Relaxed structures from a DFT study of interstitial Zn in GaAlAs2 (P-4m2)

They can include metastable forms and reference structures, such as a clean host or a free molecule. Learned potentials proposed many of the starting structures, and made any amorphous part.

A periodic cell (Al12As24Ga12Zn, charge +2), relaxed in r2SCAN:
49
Lattice="-4.0142 -8.0284 -5.6691 4.0142 -8.0284 5.6691 -8.0284 4.0142 5.6691" pbc="T T T"
Zn -4 -8.009 -2.806
Al -6.064 -5.975 -2.821
As -2.011 -12.067 -1.404
As -6.055 -8.034 -1.381
As -1.942 -8.031 -1.375
As -6.003 -4.003 -1.402
As -2.016 -3.994 -1.4
Ga -4.009 -12.05 0.022
Ga -8.008 -4.008 0.006
Ga -4.015 -4.013 0.027
Ga -4.002 -8.039 0.106
As 0.012 -14.011 1.408
As -7.987 -6.004 1.434
As -3.993 -6.007 1.446
As -7.993 -2.008 1.416
As -4.01 -2.002 1.42
As 0.018 -2.035 1.409
As -3.998 -10.066 1.451
As 0.012 -10.04 1.465
As 0.015 -6.013 1.463
Al -6.005 -10.036 2.849
Al -9.963 -1.961 2.845
Al -6.004 -2.013 2.842
Al -2.002 -10.029 2.865
Al -9.969 -6.065 2.852
Al -5.994 -6.038 2.86
Al -1.999 -6.033 2.866
Al -2.042 -2.059 2.85
As -5.981 -12.041 4.244
As 1.997 -8.033 4.244
As -5.987 -4.018 4.239
As -5.999 0.012 4.227
As -5.979 -8.042 4.258
As -1.992 -8.032 4.261
As -1.988 -4.032 4.268
Ga -8.001 -7.924 5.604
Ga -8.008 -0.096 5.609
Ga -3.982 -8.021 5.689
Ga 0.007 -8.033 5.675
Ga -3.994 -4.031 5.677
Ga -7.888 -4.012 5.759
Ga -4.109 -0.006 5.768
As -3.995 -6.023 7.098
As 0 -6.033 7.086
As -3.987 -2.034 7.103
Al -5.982 -6.019 8.509
Al -1.995 -6.004 8.499
Al -5.985 -2.016 8.515
Ga -3.998 -4.007 11.257

A periodic cell (Al12As24Ga12Zn), relaxed in r2SCAN:
49
Lattice="-4.0142 -8.0284 -5.6691 4.0142 -8.0284 5.6691 -8.0284 4.0142 5.6691" pbc="T T T"
Al -2.033 -10.057 -2.778
Al -6.032 -6.057 -2.839
Al -2.037 -6.019 -2.779
As -5.912 -4.013 -1.505
As -2.058 -12.07 -1.392
As -6.007 -8.039 -1.401
As -2.022 -3.994 -1.402
As -2.058 -8.038 -1.336
Ga -7.855 -4.002 -0.063
Ga -0.04 -12.039 0.001
Ga -0.019 -8.014 0.03
Ga -4.003 -4.008 0.037
Ga -0.015 -4.032 0.007
Ga -4.033 -8.038 0.097
Zn -10.005 -4.026 1.33
As -0.031 -14.042 1.411
As -0.01 -10.037 1.398
As -8.033 -6.043 1.421
As -0.034 -6.006 1.433
As -0.041 -2.054 1.431
As -8.04 -1.963 1.424
As -4.034 -2.008 1.447
As -4.056 -10.068 1.468
As -4.047 -6.001 1.461
Al 1.973 -10.051 2.828
Al -2.005 -10.009 2.808
Al 1.969 -6.01 2.834
Al -6.059 -10.033 2.858
Al -6.048 -6.013 2.867
Al -2.028 -6.011 2.854
Al -6.039 -2.003 2.852
Al -2.028 -2.018 2.863
As -2.022 -8.028 4.245
As 1.91 -8.035 4.196
As -6.007 -12.042 4.254
As -6.053 -8.025 4.262
As -6.054 -4.004 4.261
As -2.044 -4.017 4.277
As -6.037 -0.002 4.261
Ga 3.889 -8.046 5.619
Ga -4.025 -7.998 5.67
Ga -0.035 -8.038 5.693
Ga -4.052 -4.011 5.695
Ga -0.047 -4.031 5.707
Ga -4.01 -0.019 5.667
As -4.037 -6.013 7.11
As -0.028 -6.038 7.117
As -4.044 -2.008 7.109
Al -2.028 -6.029 8.52

A periodic cell (Al12As24Ga12Zn, charge +1, atomic moments summing to 0.6 μB), relaxed in r2SCAN:
49
Lattice="-4.0142 -8.0284 -5.6691 4.0142 -8.0284 5.6691 -8.0284 4.0142 5.6691" pbc="T T T"
Zn -4.054 -8.025 -2.846
Al -6.048 -6.001 -2.832
As -2.015 -12.037 -1.429
As -6.099 -8.034 -1.361
As -1.968 -8.019 -1.376
As -6.014 -4.01 -1.424
As -2.023 -4.019 -1.449
Ga -4.009 -12.042 0.003
Ga -8.024 -4.01 -0.012
Ga -4.007 -4.016 -0.009
Ga -4.027 -8.029 0.087
As 0.002 -13.993 1.366
As -4.013 -10.056 1.442
As 0.002 -10.04 1.433
As -8.03 -5.992 1.433
As -4.011 -5.994 1.435
As -0.001 -6.012 1.438
As 0.001 -2.066 1.37
As -8.011 -2.009 1.401
As -4.016 -2.02 1.411
Al -6.023 -10.035 2.832
Al -2.005 -10.031 2.844
Al -10.018 -6.031 2.839
Al -6.017 -6.014 2.834
Al -2.008 -6.025 2.846
Al 2.004 -6.026 2.849
Al -9.999 -1.987 2.813
Al -6.014 -2.018 2.827
Al -2.035 -2.038 2.839
As -6.002 -12.043 4.223
As -5.986 -8.024 4.215
As -1.996 -8.029 4.243
As 1.978 -8.039 4.235
As -6.011 -4.014 4.243
As -6.005 -0.002 4.212
As -1.999 -4.023 4.253
Ga -8 -7.929 5.586
Ga -8.021 -0.1 5.582
Ga -3.998 -8.025 5.663
Ga -0.004 -8.039 5.678
Ga -7.944 -4.009 5.74
Ga -4.01 -4.029 5.668
Ga -4.117 -0.011 5.774
As -4.006 -6.028 7.085
As 0.002 -6.026 7.076
As -4.026 -2.047 7.116
Al -6.005 -6.024 8.492
Al -1.999 -6.017 8.487
Ga -4.015 -4.014 11.259

A periodic cell (Al12As24Ga12Zn, charge +2), relaxed in r2SCAN:
49
Lattice="-4.0142 -8.0284 -5.6691 4.0142 -8.0284 5.6691 -8.0284 4.0142 5.6691" pbc="T T T"
Al -6.012 -6.064 -2.739
As -2.011 -12.062 -1.45
As -6.019 -8.083 -1.408
As -2.021 -8.08 -1.41
As -6.019 -4.037 -1.407
As -2.017 -4.042 -1.414
Ga -4.022 -8.052 0.015
Ga -8.019 -4.069 0.018
Ga -4.019 -4.057 0.011
As 0.038 -14.096 1.449
As -4.015 -10.049 1.437
As -0.019 -10.04 1.429
As -8.009 -6.078 1.419
As -4.015 -6.055 1.421
As -0.024 -6.063 1.394
As -4.013 -2.065 1.438
As -0.018 -2.079 1.419
As -8.024 -2.049 1.406
Al -6.028 -10.069 2.828
Al -2.019 -10.08 2.846
Al -6.01 -6.051 2.835
Al -2.01 -6.058 2.819
Al -10.026 -5.991 2.769
Al -6.026 -2.055 2.826
Al -2.01 -2.037 2.842
Al -9.95 -2.049 2.896
As -5.983 -12.072 4.231
As -5.999 -8.067 4.224
As -2.034 -8.058 4.222
As 2.005 -8.086 4.212
As -6.023 -4.052 4.232
As -2.033 -4.056 4.218
As -6.016 -0.059 4.24
Ga -8.017 -4.044 5.643
Ga -4.025 -4.041 5.647
Ga -8.021 -0.048 5.648
Ga -4.019 -8.07 5.671
Ga -0.08 -8.13 5.669
Ga -7.957 -8.003 5.666
Zn 2.016 -6.068 5.667
Ga -0.079 -3.978 5.665
Ga -4.02 -0.036 5.661
Ga -7.958 3.912 5.659
As -4.001 -6.047 7.062
As -0.029 -6.048 7.11
As -3.992 -2.044 7.065
Al -6.012 -6.128 8.44
Al -6.02 -2.047 8.394
Al -2.074 -6.073 8.558

A periodic cell (Al12As24Ga12Zn, charge +1, atomic moments summing to 0.5 μB), relaxed in r2SCAN:
49
Lattice="-4.0142 -8.0284 -5.6691 4.0142 -8.0284 5.6691 -8.0284 4.0142 5.6691" pbc="T T T"
Al -6.006 -6.066 -2.84
As -2.102 -8.076 -1.509
As -1.978 -12.024 -1.397
As -6.015 -8.078 -1.44
As -6.004 -4.064 -1.434
As -2.006 -4.122 -1.392
Ga -0.129 -8.094 -0.114
Ga -3.975 -12.087 0.024
Ga -4.037 -8.082 0.008
Ga -8.006 -4.063 -0.011
Ga -4.025 -4.073 0.012
As -0.001 -14.095 1.401
As -3.997 -10.082 1.423
As 0.019 -10.091 1.415
As -8.003 -6.066 1.408
As -3.997 -6.077 1.421
As 0.03 -6.083 1.395
As -8.011 -2.062 1.409
As -4.006 -2.071 1.421
As 0.016 -2.055 1.375
Al -6.002 -10.095 2.834
Al -1.994 -10.08 2.845
Al -10.027 -6.074 2.781
Al -6.001 -6.091 2.826
Al -1.982 -6.114 2.81
Al -10.031 -2.043 2.788
Al -6.009 -2.04 2.822
Al -1.978 -2.023 2.789
Al 2.033 -10.153 2.904
Al 2.025 -5.995 2.902
As -1.863 -4.062 4.139
As -5.997 -12.089 4.235
As -6.004 -8.088 4.232
As -5.988 -4.062 4.228
As -6.012 -0.039 4.224
As -1.982 -8.082 4.251
As 2.011 -8.077 4.255
Ga -3.997 -8.095 5.65
Ga -3.822 -4.065 5.552
Ga -8.002 -0.048 5.647
Ga -4.006 -0.028 5.642
Ga -7.984 -8.085 5.662
Ga 0.008 -8.086 5.694
Ga -7.993 3.975 5.652
Zn -5.99 -4.054 6.958
As -3.992 -6.075 7.07
As 0.017 -6.069 7.087
As -4 -2.046 7.066
Al -1.982 -6.055 8.5

A periodic cell (Al24As48Ga24Zn, charge +2), relaxed in r2SCAN:
97
Lattice="8.0284 0 -11.3381 4.0142 12.0426 -5.6691 8.0284 4.0142 11.3381" pbc="T T T"
Zn 12.043 12.05 -14.165
As 10.036 8.015 -12.744
As 9.99 12.043 -12.73
As 14.093 12.043 -12.731
Ga 12.045 8.02 -11.334
Ga 12.041 12.042 -11.235
As 8.03 2.05 -9.941
As 8.025 6.037 -9.897
As 12.049 6.024 -9.912
As 8.037 10.016 -9.91
As 12.039 10.011 -9.899
As 16.046 14.069 -9.911
Al 10.097 2.069 -8.5
Al 10.048 6.029 -8.504
Al 10.035 10.038 -8.483
Al 14.048 10.036 -8.486
Al 14.051 14.048 -8.484
As 6.021 4.031 -7.073
As 10.038 4.036 -7.074
As 6.041 8.041 -7.095
As 10.037 8.026 -7.091
As 14.046 8.029 -7.088
As 6.046 12.045 -7.101
As 10.043 12.045 -7.083
As 14.043 12.042 -7.087
Ga 8.032 4.022 -5.663
Ga 12.057 4.03 -5.67
Ga 8.044 8.015 -5.665
Ga 12.043 8.03 -5.669
Ga 8.042 12.041 -5.667
Ga 12.045 12.044 -5.659
Ga 16.041 12.03 -5.667
As 4.015 9.996 -4.268
As 8.046 10.032 -4.262
As 12.045 10.035 -4.25
As 16.036 14.05 -4.267
As 4.024 2.033 -4.242
As 8.028 2.032 -4.229
As 4.012 6.007 -4.223
As 8.036 6.018 -4.242
As 12.039 6.027 -4.25
As 16.051 10.031 -4.248
As 12.039 14.051 -4.247
Al 14.046 6.025 -2.85
Al 6.022 2.007 -2.815
Al 6.036 6.014 -2.832
Al 10.042 6.021 -2.832
Al 6.082 9.975 -2.831
Al 10.046 10.026 -2.839
Al 14.045 10.042 -2.841
Al 18.046 10.034 -2.836
Al 14.04 14.042 -2.839
Al 18 13.993 -2.837
As 2.029 4.005 -1.427
As 6.026 4.016 -1.419
As 10.027 4.018 -1.422
As 14.02 4.016 -1.437
As 6.023 8.008 -1.405
As 10.033 8.028 -1.427
As 14.028 8.027 -1.43
As 10.054 12.043 -1.442
As 14.04 12.043 -1.425
Ga 16.054 8.148 -0.082
Ga 4.03 4.027 0.006
Ga 8.028 4.014 0.006
Ga 12.025 4.019 -0.005
Ga 8.041 8.014 0
Ga 12.027 8.04 -0.001
Ga 12.046 12.041 0.004
Ga 16.04 12.04 -0.012
Ga 8.155 12.041 0.082
As 4.032 2.009 1.407
As 8.022 6.018 1.422
As 12.021 6.024 1.407
As 8.019 10.015 1.43
As 12.039 10.038 1.422
As 12.041 14.052 1.415
Al 6.028 2.02 2.835
Al 6.024 6.028 2.838
Al 10.023 6.031 2.831
Al 13.988 6.08 2.834
Al 10.036 10.032 2.833
Al 14.036 10.039 2.835
Al 10.04 14.05 2.822
Al 14.04 14.054 2.823
As 6.023 4.021 4.245
As 10.013 4.015 4.23
As 10.022 8.031 4.244
As 10.015 12.048 4.241
Ga 12.041 11.926 5.593
Ga 8.016 4.021 5.672
Ga 8.018 8.03 5.667
Ga 12.023 8.039 5.656
Ga 11.914 4.017 5.75
As 8.023 6.026 7.088
Al 10.026 6.021 8.489
Ga 8.024 4.013 11.238

A periodic cell (Al24As48Ga24Zn), relaxed in r2SCAN:
97
Lattice="8.0284 0 -11.3381 4.0142 12.0426 -5.6691 8.0284 4.0142 11.3381" pbc="T T T"
As 10.035 8.022 -12.762
As 10.056 12.038 -12.759
As 14.057 12.036 -12.687
Ga 12.052 8.021 -11.359
Ga 12.049 12.037 -11.3
As 7.99 2.035 -9.929
As 8.029 6.026 -9.927
As 12.048 6.026 -9.931
As 8.031 10.035 -9.929
As 12.056 10.009 -9.925
As 16.061 14.059 -9.927
Al 10.039 1.997 -8.491
Al 10.042 6.02 -8.527
Al 10.05 10.005 -8.54
Al 14.063 10.025 -8.512
As 10.163 12.041 -7.183
As 6.025 4.016 -7.096
As 10.044 4.026 -7.105
As 6.024 8.019 -7.091
As 10.04 8.02 -7.115
As 14.057 8.024 -7.098
As 6.034 12.04 -7.117
As 14.088 12.042 -7.111
Ga 8.207 12.044 -5.766
Ga 4.021 4.005 -5.676
Ga 8.039 4.016 -5.69
Ga 12.045 4.021 -5.679
Ga 8.048 8.007 -5.689
Ga 12.041 8.031 -5.693
Ga 12.104 12.042 -5.68
Ga 16.084 12.04 -5.681
Zn 6.064 12.037 -4.374
As 4.017 1.999 -4.258
As 8.037 2.025 -4.258
As 4.017 6.007 -4.255
As 8.034 6.015 -4.264
As 12.035 6.032 -4.269
As 3.98 10.006 -4.265
As 8.075 10.008 -4.267
As 12.057 10.037 -4.267
As 16.067 10.035 -4.259
As 12.056 14.045 -4.262
As 16.057 14.049 -4.26
Al 6.034 2.034 -2.869
Al 6.03 6.014 -2.857
Al 14.038 6.042 -2.868
Al 14.057 10.042 -2.853
Al 2.014 2.021 -2.843
Al 10.043 2.012 -2.845
Al 2.011 6.021 -2.843
Al 10.035 6.023 -2.847
Al 6.024 10.032 -2.818
Al 10.065 10.028 -2.836
Al 14.055 14.048 -2.845
Al 18.049 14.041 -2.832
Al 10.066 14.052 -2.831
As 13.958 4.016 -1.492
As 2.005 4.021 -1.422
As 6.02 4.018 -1.441
As 10.016 4.016 -1.433
As 6.033 8.006 -1.433
As 10.039 8.022 -1.426
As 14.044 8.036 -1.444
As 10.025 12.038 -1.426
As 14.049 12.042 -1.432
Ga 15.927 4.018 -0.072
Ga 4.027 4.032 -0.018
Ga 8.016 4.011 -0.01
Ga 12.004 4.014 -0.004
Ga 8.033 8.011 -0.006
Ga 12.045 8.022 -0.009
Ga 16.038 8.045 -0.016
Ga 8.036 12.03 0.037
Ga 12.038 12.036 -0.016
Ga 16.054 12.042 -0.009
Ga 16.065 16.052 -0.016
As 4.065 2.033 1.404
As 8.03 6.011 1.418
As 12.034 6.016 1.415
As 8.045 10.007 1.423
As 12.051 10.031 1.409
As 12.052 14.044 1.41
Al 6.023 6.019 2.825
Al 10.033 6.015 2.831
Al 14.029 6.022 2.838
Al 10.048 10.018 2.825
Al 14.053 10.033 2.825
Al 10.035 14.036 2.803
Al 14.056 14.031 2.824
As 6.027 4.018 4.245
As 10.039 4.009 4.241
As 10.041 8.02 4.245
As 10.046 12.035 4.22
Ga 8.034 4.014 5.664
Ga 8.032 8.025 5.663
Ga 12.033 12.018 5.655
As 8.034 6.019 7.087

A periodic cell (Al24As48Ga24Zn, charge +1, atomic moments summing to 0.6 μB), relaxed in r2SCAN:
97
Lattice="8.0284 0 -11.3381 4.0142 12.0426 -5.6691 8.0284 4.0142 11.3381" pbc="T T T"
Zn 12.025 12.046 -14.169
As 10.035 8.02 -12.745
As 9.968 12.042 -12.703
As 14.104 12.04 -12.712
Ga 12.039 8.023 -11.326
Ga 12.039 12.042 -11.245
As 8.026 2.073 -9.952
As 8.024 6.04 -9.911
As 12.04 6.02 -9.908
As 8.019 10.017 -9.891
As 12.035 10.014 -9.888
As 16.052 14.07 -9.893
Al 10.066 2.047 -8.492
Al 10.033 6.027 -8.503
Al 10.025 10.031 -8.48
Al 14.049 10.033 -8.482
Al 14.049 14.051 -8.481
As 6.012 4.021 -7.074
As 10.025 4.031 -7.073
As 6.035 8.018 -7.098
As 10.03 8.023 -7.08
As 14.041 8.026 -7.081
As 6.035 12.043 -7.097
As 10.032 12.042 -7.083
As 14.037 12.043 -7.083
Ga 8.018 4.015 -5.659
Ga 12.039 4.021 -5.665
Ga 8.03 8.02 -5.66
Ga 12.036 8.025 -5.661
Ga 8.029 12.044 -5.663
Ga 12.033 12.048 -5.66
Ga 16.04 12.031 -5.665
As 4.011 9.973 -4.279
As 12.033 10.039 -4.251
As 16.038 14.049 -4.255
As 4.005 2.021 -4.22
As 8.02 2.027 -4.217
As 4.011 6.002 -4.238
As 8.027 6.018 -4.239
As 12.03 6.021 -4.243
As 8.035 10.035 -4.25
As 16.049 10.033 -4.243
As 12.038 14.051 -4.236
Al 6.01 2.01 -2.809
Al 6.021 6.014 -2.832
Al 10.032 6.02 -2.825
Al 14.038 6.027 -2.842
Al 6.057 9.993 -2.825
Al 10.038 10.032 -2.829
Al 14.036 10.047 -2.843
Al 18.057 10.04 -2.84
Al 14.04 14.048 -2.825
Al 18.017 14.013 -2.829
As 2.021 4.024 -1.429
As 6.019 4.02 -1.41
As 10.027 4.017 -1.41
As 14.026 4.019 -1.428
As 6.017 8.011 -1.405
As 10.024 8.028 -1.419
As 14.018 8.039 -1.44
As 10.053 12.041 -1.422
As 14.046 12.044 -1.417
Ga 16.045 8.132 -0.079
Ga 4.016 4.02 0.008
Ga 8.024 4.013 0.013
Ga 12.029 4.019 0.006
Ga 8.028 8.015 0.009
Ga 12.027 8.039 0
Ga 12.048 12.042 0.01
Ga 16.046 12.05 -0.001
Ga 8.125 12.04 0.083
As 4.017 2.007 1.422
As 8.024 6.016 1.433
As 12.024 6.027 1.419
As 8.024 10.01 1.442
As 12.037 10.035 1.428
As 12.037 14.051 1.427
Al 6.021 2.011 2.843
Al 6.018 6.025 2.842
Al 10.025 6.023 2.847
Al 14.006 6.057 2.841
Al 10.032 10.022 2.841
Al 14.044 10.029 2.83
Al 10.036 14.05 2.838
Al 14.036 14.041 2.841
As 6.006 4.017 4.249
As 10.008 12.035 4.236
As 9.999 4.013 4.253
As 10.028 8.025 4.259
Ga 12.036 11.94 5.598
Ga 7.999 4.018 5.68
Ga 8.018 8.028 5.674
Ga 12.025 8.018 5.675
Ga 11.927 4.011 5.756
As 8.019 6.024 7.098
Al 10.02 6.03 8.508
Ga 8.023 4.013 11.267

A periodic cell (Al12As24Ga12Zn), relaxed in r2SCAN:
49
Lattice="-4.0142 -8.0284 -5.6691 4.0142 -8.0284 5.6691 -8.0284 4.0142 5.6691" pbc="T T T"
Zn -4.074 -8.024 -2.854
Al -2.038 -10.008 -2.824
Al -6.011 -6.045 -2.829
As -2.012 -4.044 -1.482
As -2.003 -12.006 -1.433
As -1.971 -8.008 -1.353
As -6.008 -4.027 -1.435
As -6.146 -8.037 -1.314
Ga -3.995 -12.04 -0.002
Ga -8.024 -4.018 -0.02
Ga -3.985 -4.018 -0.031
Ga -4.043 -8.021 0.079
Ga 0.056 -8.015 0.088
As 0.005 -13.959 1.327
As -0.005 -2.103 1.334
As -4.014 -10.052 1.444
As 0.009 -10.041 1.424
As -4.014 -5.982 1.437
As 0.005 -6.001 1.436
As -8.013 -2.015 1.397
As -4.006 -2.038 1.417
As -8.067 -5.974 1.456
Al -6.024 -10.039 2.83
Al -1.997 -10.039 2.839
Al -6.026 -5.986 2.821
Al -2.003 -6.018 2.843
Al -10.024 -2.014 2.792
Al -6.009 -2.025 2.827
Al -2.005 -2.001 2.837
Al 1.985 -6.022 2.879
As -6.01 -12.046 4.22
As -5.967 -8.006 4.177
As -1.987 -8.032 4.239
As -1.993 -4.007 4.244
As -5.982 -0.015 4.209
As 1.972 -8.045 4.25
As -6.023 -4.01 4.266
Ga -7.969 -7.923 5.571
Ga -8.007 -0.106 5.56
Ga -3.996 -8.029 5.654
Ga -0.004 -8.047 5.699
Ga -4.008 -4.026 5.669
Ga -4.113 -0.017 5.821
As -3.999 -6.031 7.083
As 0.021 -6.024 7.085
As -4.051 -2.07 7.152
Al -6.007 -6.028 8.491
Al -1.988 -6.027 8.489
Ga -4.019 -4.018 11.285

A periodic cell (Al12As24Ga12Zn, charge +1, atomic moments summing to 0.5 μB), relaxed in r2SCAN:
49
Lattice="-4.0142 -8.0284 -5.6691 4.0142 -8.0284 5.6691 -8.0284 4.0142 5.6691" pbc="T T T"
Al -2.017 -10.05 -2.823
Al -2.012 -6.064 -2.82
Al -6.028 -5.986 -2.753
As -2.017 -12.064 -1.431
As -6.039 -8.066 -1.397
As -2.01 -8.058 -1.416
As -2.015 -4.057 -1.423
As -6.018 -3.984 -1.382
Ga -0.012 -12.057 -0.01
Ga -4.004 -8.053 0.004
Ga -0.001 -8.056 0.002
Ga -0.012 -4.066 -0.002
Ga -8.009 -4.045 0.046
Ga -3.998 -4.048 0.013
Zn -1.97 -0.041 1.323
As -0.011 -14.074 1.415
As -4.015 -10.069 1.395
As 0.004 -10.061 1.421
As -8.04 -6.053 1.44
As -0.006 -6.06 1.428
As -4.041 -6.048 1.417
As -8.035 -2.034 1.437
As -4.021 -2.045 1.437
As -0.018 -2.044 1.417
Al -2.015 -10.072 2.801
Al 1.997 -10.083 2.844
Al -6.012 -10.034 2.805
Al -6.032 -6.049 2.849
Al -2.028 -6.047 2.804
Al 2.001 -6.036 2.836
Al -2.021 -2.124 2.93
Al -6.037 -2.03 2.864
As -5.895 -12.074 4.158
As -6.034 -8.062 4.247
As -2.111 -8.062 4.182
As 2.022 -8.058 4.242
As -2.03 -4.112 4.298
As -6.026 -4.045 4.251
As -6.024 -0.032 4.269
Ga -7.85 -12.073 5.568
Ga -0.135 -8.066 5.576
Ga -4.053 -8.062 5.69
Ga -4.049 -4.062 5.703
Ga 0.009 -4.043 5.662
Ga -4.03 -0.036 5.708
As -4.024 -6.064 7.111
As 0.008 -6.062 7.079
As -4.024 -2.052 7.103
Al -2.004 -6.095 8.494

A periodic cell (Al12As24Ga12Zn, charge +1, atomic moments summing to 0.5 μB), relaxed in r2SCAN:
49
Lattice="-4.0142 -8.0284 -5.6691 4.0142 -8.0284 5.6691 -8.0284 4.0142 5.6691" pbc="T T T"
Al -6.04 -6.059 -2.847
As -2.043 -4.098 -1.483
As -6.058 -4.049 -1.459
As -2.031 -12.071 -1.422
As -2.029 -8.053 -1.419
As -6.032 -8.044 -1.424
Ga -0.014 -12.073 -0.017
Ga -4.034 -8.073 0.003
Ga -0.019 -8.06 -0.009
Ga -8.048 -4.061 -0.021
Ga -4.087 -4.109 -0.016
Zn -2.008 -2.037 -0.031
As -0.027 -14.064 1.408
As -4.037 -10.07 1.412
As -0.041 -10.067 1.396
As -8.045 -6.059 1.399
As -4.038 -6.078 1.424
As -0.029 -6.06 1.41
As -8.033 -2.041 1.37
As -4.072 -2.039 1.442
As 0.019 -2.036 1.456
Al -6.041 -10.06 2.818
Al -2.032 -10.066 2.818
Al -6.05 -6.061 2.825
Al -2.028 -6.049 2.824
Al -10.036 -2.131 2.754
Al -9.978 -6.049 2.887
Al -6.111 -2.051 2.878
Al -2.034 -2.043 2.897
As -6.025 -12.076 4.209
As -6.051 -8.062 4.227
As -2.046 -8.06 4.215
As 1.982 -7.998 4.187
As -6.046 -4.068 4.241
As -2.031 -4.061 4.248
As -6.033 -0.018 4.22
Ga -4.047 -8.049 5.639
Ga -8.012 -0.069 5.648
Ga -4.029 -0.031 5.649
Ga -7.996 -12.019 5.654
Ga -0.071 -8.002 5.657
Ga -4.04 -4.053 5.657
Ga -0.025 -4.031 5.662
As -4.039 -6.058 7.069
As -0.02 -6.026 7.087
As -4.015 -2.037 7.051
Al -6.058 -6.046 8.441
Al -6.022 -1.942 8.426
Al -2.038 -6.049 8.477

A periodic cell (Al12As24Ga12Zn, charge +2), relaxed in HSE06:
49
Lattice="-4.0142 -8.0284 -5.6691 4.0142 -8.0284 5.6691 -8.0284 4.0142 5.6691" pbc="T T T"
Zn -4 -8.009 -2.806
Al -6.064 -5.975 -2.821
As -2.011 -12.067 -1.404
As -6.055 -8.034 -1.381
As -1.942 -8.031 -1.375
As -6.003 -4.003 -1.402
As -2.016 -3.994 -1.4
Ga -4.009 -12.05 0.022
Ga -8.008 -4.008 0.006
Ga -4.015 -4.013 0.027
Ga -4.002 -8.039 0.106
As 0.012 -14.011 1.408
As -7.987 -6.004 1.434
As -3.993 -6.007 1.446
As -7.993 -2.008 1.416
As -4.01 -2.002 1.42
As 0.018 -2.035 1.409
As -3.998 -10.066 1.451
As 0.012 -10.04 1.465
As 0.015 -6.013 1.463
Al -6.005 -10.036 2.849
Al -9.963 -1.961 2.845
Al -6.004 -2.013 2.842
Al -2.002 -10.029 2.865
Al -9.969 -6.065 2.852
Al -5.994 -6.038 2.86
Al -1.999 -6.033 2.866
Al -2.042 -2.059 2.85
As -5.981 -12.041 4.244
As 1.997 -8.033 4.244
As -5.987 -4.018 4.239
As -5.999 0.012 4.227
As -5.979 -8.042 4.258
As -1.992 -8.032 4.261
As -1.988 -4.032 4.268
Ga -8.001 -7.924 5.604
Ga -8.008 -0.096 5.609
Ga -3.982 -8.021 5.689
Ga 0.007 -8.033 5.675
Ga -3.994 -4.031 5.677
Ga -7.888 -4.012 5.759
Ga -4.109 -0.006 5.768
As -3.995 -6.023 7.098
As 0 -6.033 7.086
As -3.987 -2.034 7.103
Al -5.982 -6.019 8.509
Al -1.995 -6.004 8.499
Al -5.985 -2.016 8.515
Ga -3.998 -4.007 11.257

A periodic cell (Al12As24Ga12Zn, charge +1, net moment 1 μB), relaxed in HSE06:
49
Lattice="-4.0142 -8.0284 -5.6691 4.0142 -8.0284 5.6691 -8.0284 4.0142 5.6691" pbc="T T T"
Zn -4.054 -8.025 -2.846
Al -6.048 -6.001 -2.832
As -2.015 -12.037 -1.429
As -6.099 -8.034 -1.361
As -1.968 -8.019 -1.376
As -6.014 -4.01 -1.424
As -2.023 -4.019 -1.449
Ga -4.009 -12.042 0.003
Ga -8.024 -4.01 -0.012
Ga -4.007 -4.016 -0.009
Ga -4.027 -8.029 0.087
As 0.002 -13.993 1.366
As -4.013 -10.056 1.442
As 0.002 -10.04 1.433
As -8.03 -5.992 1.433
As -4.011 -5.994 1.435
As -0.001 -6.012 1.438
As 0.001 -2.066 1.37
As -8.011 -2.009 1.401
As -4.016 -2.02 1.411
Al -6.023 -10.035 2.832
Al -2.005 -10.031 2.844
Al -10.018 -6.031 2.839
Al -6.017 -6.014 2.834
Al -2.008 -6.025 2.846
Al 2.004 -6.026 2.849
Al -9.999 -1.987 2.813
Al -6.014 -2.018 2.827
Al -2.035 -2.038 2.839
As -6.002 -12.043 4.223
As -5.986 -8.024 4.215
As -1.996 -8.029 4.243
As 1.978 -8.039 4.235
As -6.011 -4.014 4.243
As -6.005 -0.002 4.212
As -1.999 -4.023 4.253
Ga -8 -7.929 5.586
Ga -8.021 -0.1 5.582
Ga -3.998 -8.025 5.663
Ga -0.004 -8.039 5.678
Ga -7.944 -4.009 5.74
Ga -4.01 -4.029 5.668
Ga -4.117 -0.011 5.774
As -4.006 -6.028 7.085
As 0.002 -6.026 7.076
As -4.026 -2.047 7.116
Al -6.005 -6.024 8.492
Al -1.999 -6.017 8.487
Ga -4.015 -4.014 11.259

A periodic cell (Al12As24Ga12Zn), relaxed in HSE06:
49
Lattice="-4.0142 -8.0284 -5.6691 4.0142 -8.0284 5.6691 -8.0284 4.0142 5.6691" pbc="T T T"
Al -2.033 -10.057 -2.778
Al -6.032 -6.057 -2.839
Al -2.037 -6.019 -2.779
As -5.912 -4.013 -1.505
As -2.058 -12.07 -1.392
As -6.007 -8.039 -1.401
As -2.022 -3.994 -1.402
As -2.058 -8.038 -1.336
Ga -7.855 -4.002 -0.063
Ga -0.04 -12.039 0.001
Ga -0.019 -8.014 0.03
Ga -4.003 -4.008 0.037
Ga -0.015 -4.032 0.007
Ga -4.033 -8.038 0.097
Zn -10.005 -4.026 1.33
As -0.031 -14.042 1.411
As -0.01 -10.037 1.398
As -8.033 -6.043 1.421
As -0.034 -6.006 1.433
As -0.041 -2.054 1.431
As -8.04 -1.963 1.424
As -4.034 -2.008 1.447
As -4.056 -10.068 1.468
As -4.047 -6.001 1.461
Al 1.973 -10.051 2.828
Al -2.005 -10.009 2.808
Al 1.969 -6.01 2.834
Al -6.059 -10.033 2.858
Al -6.048 -6.013 2.867
Al -2.028 -6.011 2.854
Al -6.039 -2.003 2.852
Al -2.028 -2.018 2.863
As -2.022 -8.028 4.245
As 1.91 -8.035 4.196
As -6.007 -12.042 4.254
As -6.053 -8.025 4.262
As -6.054 -4.004 4.261
As -2.044 -4.017 4.277
As -6.037 -0.002 4.261
Ga 3.889 -8.046 5.619
Ga -4.025 -7.998 5.67
Ga -0.035 -8.038 5.693
Ga -4.052 -4.011 5.695
Ga -0.047 -4.031 5.707
Ga -4.01 -0.019 5.667
As -4.037 -6.013 7.11
As -0.028 -6.038 7.117
As -4.044 -2.008 7.109
Al -2.028 -6.029 8.52
